Relaxed structures from a DFT study of gaseous La(iPr-fmd)2; name: bis(N,N'-diisopropylformamidinato)lanthanum

They can include metastable forms and fragments. An ion may have rearranged or come apart. Learned potentials proposed many of the starting structures.

The neutral form of La(iPr-fmd)2 (14 C, 30 H, 1 La and 4 N atoms, doublet), relaxed in ωB97X-D3(BJ):
49
pbc="F F F"
La 0.969 0.643 0.366
C -1.065 4.444 -0.017
C -1.89 3.156 -0.024
C -2.386 2.822 -1.432
N -1.101 2.052 0.502
C -1.497 1.44 1.601
N -0.785 0.453 2.116
C -1.301 -0.268 3.27
C -0.152 -0.583 4.228
C -2.024 -1.543 2.828
H -1.645 5.294 -0.412
H -0.732 4.691 1.003
H -0.166 4.324 -0.645
H -2.775 3.309 0.626
H -3.005 3.637 -1.842
H -1.53 2.67 -2.11
H -2.984 1.897 -1.428
H -2.437 1.759 2.1
H -2.03 0.375 3.804
H 0.596 -1.221 3.727
H -0.509 -1.121 5.12
H 0.351 0.341 4.553
H -1.332 -2.198 2.273
H -2.867 -1.302 2.162
H -2.414 -2.105 3.692
C -0.56 -0.232 -3.717
C 0.908 0.046 -3.38
C 1.299 1.48 -3.732
N 1.163 -0.188 -1.967
C 1.566 -1.385 -1.576
N 1.698 -1.664 -0.293
C 2.188 -2.974 0.105
C 1.207 -3.619 1.085
C 3.587 -2.856 0.716
H -0.771 -0.048 -4.783
H -1.216 0.418 -3.116
H -0.821 -1.278 -3.489
H 1.536 -0.642 -3.982
H 1.129 1.693 -4.8
H 0.693 2.193 -3.146
H 2.359 1.665 -3.502
H 1.793 -2.165 -2.334
H 2.257 -3.623 -0.791
H 1.114 -2.999 1.993
H 1.547 -4.621 1.392
H 0.207 -3.711 0.634
H 4.292 -2.415 -0.006
H 3.561 -2.202 1.604
H 3.974 -3.84 1.025

The cation of La(iPr-fmd)2 (14 C, 30 H, 1 La and 4 N atoms, charge +1, singlet), relaxed in ωB97X-D3(BJ):
49
pbc="F F F"
La 1.184 0.82 0.302
C -0.342 4.712 -0.215
C -1.378 3.629 0.077
C -2.253 3.34 -1.144
N -0.68 2.418 0.518
C -1.302 1.576 1.325
N -0.685 0.462 1.709
C -1.385 -0.546 2.505
C -0.497 -0.98 3.669
C -1.78 -1.724 1.614
H -0.824 5.649 -0.531
H 0.268 4.926 0.676
H 0.327 4.392 -1.033
H -2.029 3.981 0.899
H -2.79 4.245 -1.465
H -1.635 2.992 -1.988
H -2.999 2.561 -0.922
H -2.329 1.786 1.682
H -2.305 -0.088 2.915
H 0.439 -1.426 3.29
H -0.999 -1.737 4.289
H -0.24 -0.124 4.311
H -0.881 -2.18 1.165
H -2.443 -1.395 0.799
H -2.303 -2.501 2.192
C -1.534 -0.561 -2.484
C -0.061 -0.46 -2.883
C 0.214 0.766 -3.752
N 0.772 -0.401 -1.682
C 1.463 -1.464 -1.28
N 2.126 -1.414 -0.138
C 2.859 -2.601 0.314
C 1.929 -3.571 1.043
C 4.016 -2.153 1.201
H -2.184 -0.598 -3.371
H -1.827 0.317 -1.884
H -1.717 -1.465 -1.883
H 0.214 -1.366 -3.454
H -0.398 0.749 -4.666
H -0.037 1.689 -3.202
H 1.273 0.812 -4.047
H 1.471 -2.38 -1.902
H 3.277 -3.115 -0.571
H 1.499 -3.094 1.939
H 2.475 -4.471 1.366
H 1.099 -3.891 0.395
H 4.691 -1.472 0.659
H 3.633 -1.632 2.097
H 4.608 -3.012 1.55

The anion of La(iPr-fmd)2 (14 C, 30 H, 1 La and 4 N atoms, charge -1, singlet), relaxed in ωB97X-D3(BJ):
49
pbc="F F F"
La 0.507 0.02 0.498
C -1.175 0.416 4.716
C -0.748 1.586 3.824
C 0.615 2.134 4.247
N -0.714 1.173 2.433
C -1.679 1.581 1.641
N -1.763 1.188 0.382
C -2.808 1.77 -0.439
C -3.76 0.684 -0.949
C -2.198 2.568 -1.595
H -1.19 0.706 5.782
H -2.178 0.058 4.434
H -0.474 -0.426 4.587
H -1.498 2.399 3.944
H 0.602 2.47 5.299
H 1.386 1.353 4.14
H 0.911 2.978 3.605
H -2.445 2.29 2.037
H -3.406 2.475 0.178
H -3.213 -0.044 -1.566
H -4.571 1.115 -1.562
H -4.208 0.137 -0.105
H -1.551 1.918 -2.206
H -1.567 3.384 -1.209
H -2.978 2.998 -2.247
C 4.706 -0.269 -1.249
C 3.872 -1.457 -0.76
C 4.342 -1.933 0.615
N 2.465 -1.101 -0.715
C 1.674 -1.58 -1.647
N 0.398 -1.243 -1.722
C -0.417 -1.901 -2.725
C -0.991 -0.878 -3.71
C -1.526 -2.722 -2.06
H 5.783 -0.516 -1.274
H 4.555 0.593 -0.58
H 4.391 0.037 -2.26
H 4.012 -2.293 -1.48
H 5.406 -2.226 0.593
H 4.216 -1.127 1.356
H 3.74 -2.791 0.955
H 2.085 -2.303 -2.392
H 0.218 -2.604 -3.307
H -1.629 -0.155 -3.18
H -1.6 -1.368 -4.49
H -0.18 -0.314 -4.196
H -1.094 -3.494 -1.404
H -2.152 -2.072 -1.428
H -2.173 -3.211 -2.809
